Relaxed surfaces of SmAcBe2O5 (P21/c)

Miller indices refer to the conventional cell with roughly a = 7.5 Å, b = 7.4 Å, c = 7.4 Å, beta = 88.5°. A slab's termination, or an adsorbate's site, needn't be the most stable one. Unless it was free, the lattice is the bulk crystal's, which may come from another functional.

A (100) slab (8 Ac, 16 Be, 40 O and 8 Sm atoms), relaxed in r2SCAN with the first 26 atoms held:
72
Lattice="7.3651 0 0 0 7.5034 0 0 0 30.3468" pbc="T T F"
O 6.728 0.816 12.485
O 4.32 4.567 12.485
O 3.683 0.25 13.703
Ac 1.555 1.749 13.708
Ac 5.238 2.503 13.698
O 0 4.002 13.703
Ac 2.127 5.501 13.708
Ac 5.81 6.254 13.698
O 3.045 3.436 14.921
O 0.637 7.188 14.921
Be 3.904 0.121 15.426
Be 7.144 3.873 15.426
O 5.476 0.494 15.626
O 5.572 4.246 15.626
O 0.012 2.244 15.662
O 3.67 5.996 15.662
Be 7.105 0.603 15.871
Be 3.942 4.354 15.871
O 2.917 0.96 16.347
O 0.766 4.712 16.347
Sm 1.69 2.735 17.217
Sm 1.992 6.487 17.217
O 0 0.333 17.466
O 3.683 4.085 17.466
Sm 5.373 1.683 17.715
Sm 5.675 5.435 17.715
O 5.561 0.087 8.345
O 0.008 2.059 8.264
Be 6.988 3.561 8.274
O 5.486 3.839 8.345
O 3.674 5.811 8.264
Be 4.059 7.312 8.274
Be 6.961 0.615 8.509
Be 4.086 4.367 8.509
O 3.055 0.807 8.927
O 0.628 4.558 8.927
O 0.198 0.05 9.858
Sm 1.57 2.306 9.881
O 3.484 3.802 9.858
Sm 2.113 6.058 9.881
Sm 5.134 1.842 9.996
Sm 5.913 5.594 9.996
O 6.583 3.305 11.055
O 4.465 7.057 11.055
Be 3.397 3.668 11.545
Be 0.286 7.42 11.545
O 1.905 0.069 11.769
O 3.661 2.038 11.756
O 1.777 3.821 11.769
O 0.022 5.79 11.756
Be 3.505 0.393 11.977
Be 0.178 4.144 11.977
O 6.618 3.451 18.551
O 4.43 7.202 18.551
Be 0.267 0.079 19.05
Be 3.416 3.831 19.05
O 1.875 0.222 19.308
O 3.713 2.188 19.297
O 1.807 3.974 19.308
O 7.335 5.939 19.297
Be 3.475 0.511 19.54
Be 0.208 4.262 19.54
O 6.674 0.99 19.988
O 4.374 4.742 19.988
O 3.748 0.321 21.197
Ac 5.146 2.773 21.187
O 7.3 4.073 21.197
Ac 5.902 6.524 21.187
Ac 1.515 1.812 21.303
Ac 2.168 5.564 21.303
O 3.067 3.481 22.229
O 0.616 7.232 22.229

A (11-1) slab (12 Ac, 24 Be, 60 O and 12 Sm atoms), relaxed in r2SCAN with the first 44 atoms held:
108
Lattice="10.5141 0 0 -5.0403 9.247 0 0 0 28.6228" pbc="T T F"
O 6.661 6.756 12.054
Ac -2.843 9.174 12.121
O 1.47 2.359 12.164
O 6.71 2.369 12.178
O -1.159 6.793 12.167
O 4.081 6.803 12.181
Ac 3.353 9.235 12.224
O -1.111 2.406 12.291
Sm 5.885 4.53 12.53
O 3.759 3.608 12.735
O 1.105 8.179 12.833
Be 8.035 2.743 13.108
Be 5.442 7.189 13.081
Be 2.469 2.926 13.365
Be -0.179 7.404 13.382
O 7.943 4.243 13.624
O 5.469 8.708 13.573
Sm 2.554 6.034 13.779
Ac 5.276 1.217 13.928
O -1.243 8.323 14.248
O 2.716 1.485 14.311
O 7.973 1.485 14.311
O 0.196 6.108 14.311
O 5.453 6.108 14.311
O 1.634 3.893 14.375
Ac 0.156 1.753 14.695
Sm -2.163 6.182 14.844
O 2.962 7.973 14.998
O 5.436 3.509 15.05
Be 0.57 4.812 15.241
Be 2.963 0.043 15.258
Be 7.91 0.227 15.515
Be 5.463 5.028 15.542
O -0.714 4.037 15.79
O -3.368 8.608 15.888
Sm 5.02 7.687 16.093
O 6.542 0.564 16.331
O 9.236 0.6 16.445
Ac 7.552 2.981 16.399
O 6.824 5.413 16.442
O 3.962 0.61 16.459
Ac 3.234 3.042 16.502
O 1.55 5.423 16.456
O 4.244 5.46 16.569
Ac -2.039 6.613 7.84
O -3.62 8.794 7.87
O -1.15 3.558 8.037
O -0.963 8.666 8.176
O 9.025 0.201 8.403
Be 2.793 0.266 8.355
Sm 0.265 1.555 8.421
O 6.364 5.143 8.596
O 2.495 1.67 8.986
Be -0.26 4.325 9.039
O -0.173 5.825 9.128
Be 2.816 9.195 9.298
Sm 7.591 3.255 9.436
Be 5.17 4.586 9.381
Ac 5.401 7.544 9.464
O 3.952 5.375 9.871
O 6.88 0.985 9.961
O -2.545 7.453 10.047
O 5.324 3.238 10.142
O 0.283 3.298 10.123
O 2.798 7.811 10.097
Ac 0.222 7.991 10.27
Sm 2.911 3.313 10.562
O 0.108 0.592 10.671
Be 5.721 1.808 10.911
O -2.392 4.801 10.889
Be 3.061 6.316 10.89
Be -2.52 6.376 11.223
Be 0.137 2.069 11.298
O 4.439 0.983 11.43
O 1.809 5.53 11.555
Sm -0.342 4.668 12.019
Sm 0.733 7.549 16.604
O -1.418 6.686 17.068
O 0.992 1.986 17.193
Be 5.294 0.9 17.324
Be 2.911 5.84 17.4
Be -0.29 1.161 17.712
Be -2.67 5.901 17.733
O 2.783 7.415 17.733
O 5.323 2.378 17.952
Sm -2.519 8.904 18.061
Ac 0.169 4.225 18.352
O 8.107 4.405 18.526
O 0.108 8.919 18.5
O 5.581 8.978 18.481
O 2.936 4.763 18.576
O 9.065 1.984 18.662
O -3.561 6.841 18.752
Ac 5.504 4.672 19.159
Be 5.735 7.63 19.242
Sm 3.314 8.961 19.187
Be 8.089 3.021 19.325
O 0.564 6.391 19.495
O 2.936 1.299 19.637
Be 0.651 7.891 19.584
O 4.541 7.073 20.027
Sm 5.167 1.414 20.202
O 6.92 2.768 20.22
Be 2.638 2.703 20.268
O 1.354 3.551 20.447
O 1.541 8.658 20.586
O 4.011 3.422 20.753
Ac 2.43 5.603 20.783

A (10-2) slab (16 Ac, 32 Be, 80 O and 16 Sm atoms), relaxed in r2SCAN:
144
Lattice="7.3651 0 0 0 16.9696 0 0 0 29.1106" pbc="T T F"
O 3.494 13.432 7.924
Be 3.259 14.946 8.025
O 1.666 15.342 8.137
O 4.095 16.222 8.297
O 1.945 6.723 8.461
Sm 2.34 0.569 8.645
O 6.96 7.872 8.576
Sm 1.473 9.266 8.694
O 0.09 10.992 8.758
Be 0.279 15.569 8.769
O 3.672 2.46 8.875
Be 0.476 6.729 8.901
Be 3.414 6.961 8.917
O 4.362 5.787 9.034
O 6.662 14.443 9.018
Ac 1.48 12.978 9.211
Ac 2.273 4.323 9.394
Ac 5.066 12.55 9.538
O 0.209 16.867 9.634
O 3.567 8.288 9.695
Ac 5.806 3.93 9.849
O 2.961 10.888 9.874
O 0.651 2.531 9.972
O 0.068 5.803 10.101
Be 7.055 10.501 10.277
Sm 5.275 16.028 10.298
Be 3.987 1.84 10.368
Be 7.168 1.212 10.521
Sm 5.785 7.666 10.514
Be 3.922 9.729 10.458
O 5.517 10.013 10.49
O 3.692 14.46 10.474
O 5.542 1.508 10.6
O 3.07 0.58 10.71
O 0.694 9.21 10.739
O 7.25 11.893 11.175
O 3.724 3.373 11.313
Be 0.278 5.439 11.79
O 4.411 6.1 11.83
O 1.721 13.642 11.82
O 1.897 5.184 11.867
Sm 2.093 7.613 11.907
Be 3.438 13.875 11.915
O 6.591 14.628 11.864
Sm 1.667 16.001 11.924
O 0.114 0.783 12.127
O 3.655 9.269 12.097
O 4.195 12.498 12.148
Be 0.132 13.333 12.06
O 6.713 4.211 12.193
Be 3.479 4.878 12.21
Ac 2.047 11.176 12.481
O 7.287 6.829 12.606
Ac 1.571 2.654 12.673
Ac 5.745 10.891 13.095
O 3.581 15.09 13.094
Ac 5.237 2.306 13.261
O 3.028 0.809 13.528
O 0.709 9.268 13.492
O 7.338 12.743 13.614
Be 7.155 0.197 13.688
Be 3.93 8.714 13.651
O 3.701 4.403 13.79
Be 7.119 8.067 13.783
Sm 5.481 5.929 13.855
O 5.503 8.344 13.876
Be 3.912 16.495 13.933
O 5.559 16.833 13.938
O 2.967 7.479 14.025
Sm 5.829 14.487 14.015
O 0.73 15.926 14.039
O 3.691 10.123 14.547
O 0.008 1.649 14.563
O 6.65 4.293 15.086
O 4.413 12.816 15.072
Sm 2.147 14.255 15.096
O 1.821 3.428 15.235
O 1.877 11.908 15.172
Be 0.23 12.246 15.178
Be 3.436 3.705 15.327
Sm 1.798 5.843 15.256
O 0.019 7.369 15.321
Be 3.473 11.575 15.423
Be 0.247 3.058 15.46
O 3.656 15.999 15.497
O 4.392 2.504 15.619
O 6.71 10.963 15.583
Ac 1.555 9.466 15.85
Ac 2.063 0.881 16.016
O 7.263 13.651 16.016
Ac 5.254 9.118 16.438
O 3.605 4.942 16.504
Ac 5.73 0.596 16.63
Be 7.161 6.894 16.9
O 3.03 7.561 16.918
O 7.337 2.503 17.014
O 3.796 10.989 16.984
O 0.513 16.243 16.963
Be 3.815 15.408 17.051
Sm 5.776 4.158 17.204
O 5.58 6.588 17.244
Sm 5.35 12.74 17.186
O 2.908 14.113 17.247
Be 7.121 14.867 17.196
O 0.729 5.672 17.28
Be 3.961 6.333 17.321
O 5.404 15.1 17.291
O 0.042 8.398 17.797
O 3.568 16.849 17.936
O 4.377 2.562 18.372
O 6.753 11.192 18.401
O 1.86 10.264 18.51
O 1.835 1.759 18.621
Sm 2.102 4.106 18.597
Be 3.486 10.56 18.59
O 0.009 14.281 18.637
Be 0.24 2.043 18.653
Be 0.304 9.932 18.742
Be 3.372 1.271 18.833
Sm 1.593 12.714 18.812
O 3.751 5.969 19.009
O 4.334 9.241 19.138
O 6.643 0.884 19.237
Ac 2.123 7.842 19.262
O 7.25 3.484 19.416
O 3.891 11.875 19.477
Ac 1.383 16.192 19.573
Ac 5.956 7.449 19.717
Ac 5.163 15.764 19.899
O 0.68 5.985 20.077
O 2.98 14.299 20.093
Be 7.096 4.811 20.193
Be 4.158 5.043 20.21
O 7.355 9.312 20.236
Be 3.961 13.173 20.342
O 3.772 0.78 20.352
Sm 5.155 2.506 20.417
O 3.277 3.9 20.535
Sm 6.023 11.203 20.466
O 5.628 5.049 20.65
O 0.412 12.519 20.814
O 5.349 13.399 20.973
Be 6.941 13.796 21.085
O 7.176 15.31 21.187

A (110) slab (8 Ac, 16 Be, 40 O and 8 Sm atoms), relaxed in r2SCAN with the first 30 atoms held:
72
Lattice="7.5034 0 0 0.1667 10.5301 0 0 0 26.3912" pbc="T T F"
Sm 2.569 4.018 11.566
Ac 2.503 9.553 11.64
O 0.793 2.539 11.834
Sm 6.32 3.807 11.781
Be 7.401 6.337 11.833
O 5.76 6.676 11.785
Be 7.457 1.19 11.895
O 5.829 1.522 11.894
O 0.816 7.643 11.857
Ac 6.254 9.152 12.049
Be 4.131 6.682 12.117
Be 4.188 1.482 12.234
O 3.758 5.439 13.1
O 0.328 0.234 13.159
O 4.079 0.167 13.227
O 3.918 2.803 13.164
O 7.509 5.372 13.169
O 4.002 8.068 13.164
Be 3.649 4.124 14.094
Be 3.873 9.454 14.211
Ac 1.749 6.984 14.279
O 2.008 4.084 14.434
Be 0.379 4.416 14.433
Sm 1.516 1.799 14.546
O 7.043 3.067 14.493
O 7.188 8.493 14.471
O 2.244 9.46 14.543
Be 0.603 9.799 14.495
Ac 5.501 6.584 14.688
Sm 5.268 1.588 14.762
O 7.228 0.002 8.001
O 3.694 2.398 8.165
O 3.625 7.305 8.194
Be 0.368 9.227 8.616
Ac 1.524 1.371 8.918
O 7.206 7.841 8.923
Be 3.515 8.692 8.855
Be 3.564 3.658 8.979
O 2.032 9.187 9.032
Ac 5.424 1.123 9.244
O 2.042 4.215 9.22
O 7.123 2.957 9.289
Sm 1.673 6.769 9.323
Be 0.51 4.124 9.52
Sm 5.282 6.646 9.478
O 4.588 9.152 9.903
O 4.519 4.194 10.12
O 0.122 5.304 10.484
O 0.165 0.127 10.688
O 3.262 1.379 10.932
O 3.251 6.684 10.864
O 4.56 4.228 15.404
O 4.753 9.357 15.456
O 0.162 5.467 15.654
O 0.171 0.242 15.841
O 3.366 1.38 16.147
O 3.379 7.028 16.469
Be 7.358 1.424 16.816
Sm 2.714 9.302 16.858
O 0.791 2.55 17.028
Sm 6.305 9.322 17.015
O 5.823 1.457 17.117
Ac 2.339 4.502 17.095
Be 4.321 0.938 17.294
O 5.941 7.051 17.311
Ac 6.279 4.177 17.382
Be 4.461 6.557 17.549
O 0.773 8.259 17.547
Be 7.564 6.894 17.792
O 4.36 10.162 18.077
O 4.282 5.236 18.266
O 0.515 5.545 18.326
